Relaxed point defects in Ga3SiCN3 (Pm)

Each is one defect in a periodic cell, named by the atoms that it adds and removes. Nearby atoms may have rearranged, and its site needn't be the most stable one. Unless it was free, the lattice is the bulk crystal's, which may come from another functional.

Ni in place of one Ga atom (C8Ga23N24NiSi8, charge -1, atomic moments summing to 1.8 μB), loosely relaxed in r2SCAN:
64
Lattice="-5.1097 6.2905 -5.4564 -5.1097 -6.2905 -5.4564 -5.173 6.2905 5.4568" pbc="T T T"
N -8.474 -1.579 -8.182
Si -10.258 1.571 -8.179
N -8.516 1.57 -8.147
C -10.853 3.152 -7.368
Ga -7.708 0.016 -7.298
Ga -7.709 3.124 -7.297
Ga -10.255 3.149 -5.463
N -8.296 -0.003 -5.428
N -8.296 3.145 -5.426
N -13.451 6.289 -5.428
N -8.283 6.281 -5.433
Ga -7.686 -1.573 -4.505
Ga -7.695 1.571 -4.504
Ga -12.841 4.741 -4.512
Ga -7.686 4.715 -4.504
N -5.734 -4.72 -4.407
N -5.717 -1.572 -4.416
N -10.858 1.572 -4.417
N -5.719 1.572 -4.418
N -10.86 4.716 -4.416
N -5.717 4.714 -4.415
N -8.505 -1.575 -2.73
Si -5.146 -1.571 -2.729
N -3.364 -1.571 -2.726
Si -10.284 1.571 -2.726
N -8.502 1.572 -2.729
Si -5.147 1.571 -2.727
N -3.362 1.571 -2.724
Si -10.286 4.716 -2.73
N -8.504 4.717 -2.728
Si -5.147 4.713 -2.728
Si -10.261 7.861 -2.748
N -8.476 7.862 -2.708
C -5.735 -0.001 -1.916
C -10.875 3.143 -1.916
C -5.735 3.142 -1.916
C -10.878 6.293 -1.923
C -5.742 6.28 -1.911
C -10.878 9.429 -1.924
Ga -7.733 0.005 -1.792
Ga -2.581 -0.006 -1.821
Ga -7.733 3.137 -1.79
Ga -2.581 3.148 -1.821
Ga -7.726 6.282 -1.812
Ga -7.727 9.442 -1.812
Ga -10.266 0.014 0.005
Ga -5.138 0.006 -0.006
Ga -10.266 3.128 0.004
N -8.342 3.143 0.031
Ga -5.139 3.136 -0.006
N -3.174 3.152 0.024
Ga -10.291 6.287 -0.01
N -8.333 6.291 0.035
Ga -5.145 6.285 -0.006
Ga -10.292 9.437 -0.011
N -8.334 9.434 0.036
Ga -7.731 4.692 0.944
Ni -7.634 1.571 1
N -5.618 1.571 1.022
Ga -2.589 1.571 0.952
N -5.75 4.716 1.039
Ga -7.723 7.862 0.955
Si -5.177 4.717 2.727
C -5.765 6.29 3.54

Ni in place of one Ga atom (C8Ga23N24NiSi8, charge +1, atomic moments summing to 1.8 μB), loosely relaxed in r2SCAN:
64
Lattice="-5.1097 6.2905 -5.4564 -5.1097 -6.2905 -5.4564 -5.173 6.2905 5.4568" pbc="T T T"
N -8.464 -1.567 -8.196
Si -10.241 1.561 -8.183
N -8.464 1.568 -8.195
C -10.833 3.136 -7.374
Ga -7.684 0.001 -7.281
Ga -7.691 3.14 -7.278
Ga -10.237 0 -5.46
Ga -10.251 3.141 -5.451
N -8.284 0.001 -5.433
N -8.296 3.144 -5.43
N -8.301 6.291 -5.409
Ni -5.116 6.291 -5.425
Ga -7.671 -1.572 -4.518
Ga -7.671 1.574 -4.518
Ga -12.852 4.708 -4.519
Ga -7.693 4.715 -4.501
N -5.715 -4.718 -4.433
N -5.701 -1.574 -4.411
N -10.854 1.547 -4.386
N -5.701 1.575 -4.411
N -10.873 4.725 -4.423
N -5.716 4.72 -4.434
N -8.475 -1.584 -2.736
Si -5.131 -1.569 -2.724
N -3.343 -1.567 -2.717
Si -10.238 1.619 -2.717
N -8.474 1.586 -2.736
Si -5.131 1.571 -2.724
N -3.343 1.569 -2.718
Si -10.286 4.728 -2.728
N -8.502 4.719 -2.729
Si -5.131 4.732 -2.727
Si -10.286 7.856 -2.729
N -8.502 7.864 -2.729
Ga -7.722 0 -1.857
C -5.731 0.001 -1.905
C -10.87 3.157 -1.91
C -5.723 3.155 -1.918
C -10.87 6.292 -1.911
C -5.732 6.291 -1.912
C -10.871 9.426 -1.91
Ga -2.601 0.001 -1.778
Ga -7.714 3.159 -1.822
Ga -2.581 3.151 -1.822
Ga -7.727 6.292 -1.822
Ga -7.714 9.424 -1.823
N -8.408 0.002 -0.03
Ga -5.144 0.001 -0.001
N -3.186 3.149 0.026
Ga -10.27 3.154 -0.011
N -8.318 3.158 0.024
Ga -5.141 3.151 0.006
Ga -10.272 6.291 -0.006
N -8.319 6.292 0.027
Ga -10.27 9.428 -0.011
N -8.318 9.425 0.024
Ga -7.744 1.584 0.937
N -5.764 1.567 1.033
Ga -2.583 1.577 0.955
Ga -7.718 4.727 0.956
Ga -7.718 7.856 0.956
N -5.744 4.744 1.069
Si -5.129 4.672 2.738
C -5.722 6.29 3.577

Ni in place of one Ga atom (C8Ga23N24NiSi8, charge +3), loosely relaxed in r2SCAN:
64
Lattice="-5.1097 6.2905 -5.4564 -5.1097 -6.2905 -5.4564 -5.173 6.2905 5.4568" pbc="T T T"
N -8.451 -1.564 -8.188
Si -10.211 1.544 -8.175
N -8.452 1.565 -8.188
C -10.841 3.129 -7.39
Ga -7.674 0.001 -7.267
Ga -7.692 3.141 -7.274
Ga -10.236 0 -5.453
N -8.289 0.001 -5.43
Ga -10.25 3.135 -5.447
N -8.298 3.144 -5.43
N -8.299 6.292 -5.41
Ni -5.139 6.291 -5.437
N -5.682 -4.747 -4.455
Ga -7.678 -1.57 -4.521
Ga -7.677 1.571 -4.521
Ga -12.849 4.693 -4.502
Ga -7.706 4.717 -4.507
N -5.68 4.749 -4.455
N -5.705 -1.579 -4.416
N -10.855 1.544 -4.381
N -5.705 1.581 -4.417
N -10.88 4.727 -4.433
N -8.478 -1.582 -2.73
Si -5.126 -1.574 -2.734
N -3.343 -1.566 -2.715
Si -10.233 1.641 -2.723
N -8.478 1.583 -2.729
Si -5.126 1.575 -2.735
N -3.343 1.569 -2.716
Si -10.28 4.732 -2.742
N -8.498 4.718 -2.734
Si -5.1 4.747 -2.718
Si -10.28 7.851 -2.743
N -8.498 7.865 -2.735
Ga -7.739 0 -1.864
C -5.741 0.001 -1.896
C -10.877 3.164 -1.909
C -5.73 3.163 -1.935
C -10.869 6.292 -1.914
C -5.737 6.291 -1.911
C -10.877 9.418 -1.908
Ga -2.619 0.001 -1.78
Ga -7.719 3.163 -1.818
Ga -2.582 3.151 -1.817
Ga -7.733 6.291 -1.816
Ga -7.719 9.419 -1.818
N -8.482 0 -0.007
Ga -5.14 0.001 0
N -3.19 3.149 0.026
Ga -10.255 3.172 -0.029
N -8.315 3.159 0.026
Ga -5.141 3.156 0.009
Ga -10.266 6.291 -0.014
N -8.321 6.292 0.028
Ga -10.255 9.411 -0.029
N -8.314 9.425 0.026
Ga -2.596 1.576 0.948
Ga -7.741 1.599 0.954
N -5.771 1.564 1.023
Ga -7.718 4.732 0.96
Ga -7.718 7.852 0.96
N -5.745 4.747 1.076
Si -5.123 4.649 2.733
C -5.71 6.291 3.64

Ni in place of one Ga atom (C8Ga23N24NiSi8, charge -3), loosely relaxed in r2SCAN:
64
Lattice="-5.1097 6.2905 -5.4564 -5.1097 -6.2905 -5.4564 -5.173 6.2905 5.4568" pbc="T T T"
N -8.464 -1.57 -8.194
Si -10.232 1.57 -8.179
N -8.52 1.558 -8.101
Ga -7.676 3.095 -7.381
C -10.851 3.153 -7.367
Ga -7.689 0.04 -7.333
Ga -5.18 -3.164 -5.477
Ga -10.226 -0.004 -5.476
Ga -10.225 3.146 -5.476
N -8.267 3.148 -5.453
Ga -10.249 6.282 -5.46
N -8.272 6.276 -5.452
N -8.275 -0.007 -5.446
N -13.418 6.317 -5.429
Ga -7.724 -1.583 -4.511
Ga -7.679 1.567 -4.535
Ga -7.668 4.717 -4.528
Ga -12.833 4.779 -4.531
N -5.762 -4.718 -4.399
N -5.754 -1.579 -4.402
N -10.844 1.574 -4.438
N -5.701 1.562 -4.429
N -10.85 4.699 -4.428
N -5.701 4.729 -4.429
N -8.506 1.563 -2.77
N -8.504 4.72 -2.77
N -8.488 -1.573 -2.718
Si -5.148 -1.577 -2.731
N -3.373 -1.566 -2.717
Si -10.285 1.569 -2.746
Si -5.141 1.572 -2.734
N -3.359 1.564 -2.734
Si -10.282 4.71 -2.741
Si -5.133 4.721 -2.742
Si -10.246 7.836 -2.713
N -8.455 7.851 -2.663
C -10.917 3.135 -1.953
C -5.726 3.152 -1.968
C -5.724 0 -1.924
C -10.858 6.269 -1.89
C -5.739 6.273 -1.916
C -10.845 9.432 -1.911
Ga -7.717 0.034 -1.765
Ga -2.571 -0.013 -1.832
Ga -7.727 3.114 -1.807
Ga -2.618 3.15 -1.82
Ga -7.718 6.25 -1.792
Ga -7.717 9.445 -1.798
N -8.509 3.249 -0.114
Ga -10.214 0.045 0.008
Ga -5.314 3.08 0.028
N -3.233 3.143 0.022
Ga -10.262 6.249 0.008
Ga -10.269 9.445 -0.007
N -8.303 6.254 0.065
N -8.315 9.428 0.052
Ni -7.376 1.997 0.769
Ga -7.708 7.843 0.947
Ga -2.63 1.571 0.961
Ga -7.692 4.56 0.96
N -5.534 1.469 1.092
N -5.7 4.774 1.052
Si -5.153 4.725 2.729
C -5.755 6.298 3.544

Ni in place of one Ga atom (C8Ga23N24NiSi8, charge -2, atomic moments summing to 1 μB), loosely relaxed in r2SCAN:
64
Lattice="-5.1097 6.2905 -5.4564 -5.1097 -6.2905 -5.4564 -5.173 6.2905 5.4568" pbc="T T T"
N -8.47 -1.576 -8.178
Si -10.262 1.579 -8.192
N -8.47 1.576 -8.178
C -10.836 3.161 -7.351
Ga -7.697 0.001 -7.284
Ga -7.688 3.146 -7.279
Ga -10.245 3.162 -5.457
N -8.288 0 -5.428
N -8.29 3.151 -5.43
N -13.383 6.292 -5.44
N -8.299 6.292 -5.426
Ga -7.674 -1.579 -4.505
Ga -7.674 1.58 -4.506
Ga -12.846 4.743 -4.519
Ga -7.649 4.726 -4.504
N -5.739 -4.656 -4.358
N -5.704 -1.568 -4.42
N -10.844 1.597 -4.435
N -5.705 1.569 -4.421
N -10.845 4.723 -4.405
N -5.74 4.659 -4.358
N -8.494 -1.577 -2.738
Si -5.141 -1.57 -2.731
N -3.359 -1.577 -2.728
Si -10.287 1.553 -2.713
N -8.495 1.578 -2.738
Si -5.141 1.572 -2.731
N -3.359 1.579 -2.728
Si -10.281 4.716 -2.721
N -8.499 4.719 -2.719
Si -5.152 4.713 -2.735
Si -10.281 7.867 -2.721
N -8.499 7.863 -2.719
C -5.728 0.001 -1.921
C -5.727 3.131 -1.895
C -10.87 3.15 -1.917
C -10.871 6.291 -1.91
C -5.726 6.291 -1.9
C -10.871 9.432 -1.917
Ga -7.741 0.001 -1.803
Ga -2.545 0.001 -1.817
Ga -7.721 3.137 -1.816
Ga -2.578 3.146 -1.822
Ga -7.716 6.291 -1.816
Ga -7.72 9.445 -1.816
Ni -10.275 -0.001 -0.099
Ga -5.146 0.001 -0.007
Ga -10.284 3.076 -0.005
N -8.323 3.148 0.032
Ga -5.136 3.13 0
N -3.181 3.141 0.026
Ga -10.278 6.291 0.001
N -8.318 6.291 0.036
Ga -5.143 6.291 0.007
N -8.322 9.435 0.033
Ga -10.283 9.507 -0.004
Ga -7.737 1.55 0.938
Ga -2.539 1.568 0.953
Ga -7.705 4.712 0.958
N -5.734 4.695 1.022
Ga -7.705 7.87 0.958
N -5.735 1.569 1.052
Si -5.177 4.739 2.744
C -5.774 6.291 3.446

Ni in place of one Ga atom (C8Ga23N24NiSi8, atomic moments summing to 2.5 μB), relaxed in r2SCAN:
64
Lattice="-5.1097 6.2905 -5.4564 -5.1097 -6.2905 -5.4564 -5.173 6.2905 5.4568" pbc="T T T"
Ni -10.215 0.001 -10.909
N -8.463 -1.571 -8.183
Si -10.245 1.568 -8.187
N -8.464 1.572 -8.183
C -10.837 3.144 -7.371
Ga -7.686 0.001 -7.277
Ga -7.691 3.144 -7.276
Ga -10.245 0.001 -5.46
Ga -10.248 3.147 -5.456
N -8.288 0.001 -5.428
N -8.291 3.146 -5.427
N -13.453 6.291 -5.437
N -8.297 6.292 -5.423
Ga -7.679 -1.573 -4.508
Ga -7.679 1.575 -4.508
Ga -12.84 4.72 -4.509
Ga -7.676 4.723 -4.507
N -5.71 -4.715 -4.418
N -5.706 -1.573 -4.415
N -10.852 1.568 -4.41
N -5.706 1.574 -4.415
N -10.859 4.721 -4.417
N -5.709 4.717 -4.418
N -8.491 -1.577 -2.731
Si -5.136 -1.572 -2.726
N -3.352 -1.571 -2.724
Si -10.27 1.586 -2.722
N -8.491 1.577 -2.731
Si -5.136 1.573 -2.726
N -3.352 1.573 -2.725
Si -10.28 4.721 -2.729
N -8.497 4.719 -2.729
Si -5.134 4.724 -2.73
Si -10.28 7.861 -2.73
N -8.497 7.864 -2.729
C -5.733 0.001 -1.91
C -5.727 3.148 -1.915
C -10.87 3.151 -1.914
C -10.868 6.291 -1.913
C -5.727 6.291 -1.913
C -10.87 9.431 -1.914
Ga -7.733 0 -1.825
Ga -2.58 0.001 -1.806
Ga -7.72 3.15 -1.821
Ga -2.58 3.148 -1.82
Ga -7.722 6.292 -1.822
Ga -7.719 9.433 -1.821
Ga -5.141 0.001 -0.003
Ga -10.276 3.138 -0.007
Ga -5.139 3.145 0
N -3.182 3.146 0.028
N -8.32 3.15 0.027
Ga -10.276 6.291 -0.005
N -8.32 6.292 0.027
Ga -10.276 9.445 -0.007
N -8.32 9.433 0.027
Ga -7.731 1.572 0.948
Ga -2.566 1.571 0.949
N -5.75 1.571 1.039
Ga -7.716 4.721 0.953
N -5.743 4.724 1.046
Ga -7.715 7.862 0.953
Si -5.16 4.706 2.734
C -5.755 6.291 3.538

Ni in place of one Ga atom (C8Ga23N24NiSi8, charge +2, atomic moments summing to 1 μB), loosely relaxed in r2SCAN:
64
Lattice="-5.1097 6.2905 -5.4564 -5.1097 -6.2905 -5.4564 -5.173 6.2905 5.4568" pbc="T T T"
N -8.453 -1.564 -8.197
Si -10.22 1.553 -8.185
N -8.452 1.567 -8.197
C -10.828 3.137 -7.382
Ga -7.671 0.001 -7.279
Ga -7.684 3.144 -7.28
Ga -10.225 0.001 -5.456
Ga -10.243 3.14 -5.457
N -8.274 0.002 -5.435
N -8.288 3.147 -5.435
N -8.301 6.293 -5.413
Ni -5.114 6.292 -5.428
Ga -7.664 -1.573 -4.524
Ga -7.664 1.577 -4.524
Ga -12.846 4.707 -4.519
Ga -7.699 4.72 -4.505
N -5.707 -4.747 -4.44
N -5.693 -1.579 -4.42
N -10.844 1.548 -4.386
N -5.693 1.581 -4.42
N -10.871 4.727 -4.43
N -5.708 4.75 -4.439
N -8.466 -1.585 -2.741
Si -5.116 -1.571 -2.738
N -3.333 -1.564 -2.72
Si -10.223 1.625 -2.725
N -8.465 1.588 -2.742
Si -5.117 1.573 -2.737
N -3.334 1.569 -2.721
Si -10.275 4.728 -2.74
N -8.494 4.721 -2.732
Si -5.112 4.739 -2.728
Si -10.275 7.853 -2.74
N -8.493 7.864 -2.732
Ga -7.719 0.002 -1.869
C -5.73 0.001 -1.912
C -10.866 3.158 -1.913
C -5.718 3.156 -1.926
C -10.863 6.291 -1.915
C -5.724 6.292 -1.907
C -10.865 9.425 -1.914
Ga -2.595 0.002 -1.776
Ga -2.575 3.15 -1.823
Ga -7.708 3.161 -1.825
Ga -7.721 6.292 -1.821
Ga -7.708 9.424 -1.825
N -8.425 0.002 -0.043
Ga -5.141 0.001 -0.011
N -3.179 3.148 0.023
Ga -10.255 3.154 -0.024
N -8.31 3.158 0.021
Ga -5.134 3.154 0
Ga -10.256 6.292 -0.017
N -8.309 6.293 0.025
Ga -10.257 9.429 -0.025
N -8.311 9.427 0.02
Ga -7.736 1.587 0.936
N -5.76 1.567 1.026
Ga -2.589 1.574 0.951
Ga -7.708 4.728 0.956
Ga -7.707 7.857 0.956
N -5.735 4.746 1.07
Si -5.114 4.669 2.731
C -5.707 6.293 3.605
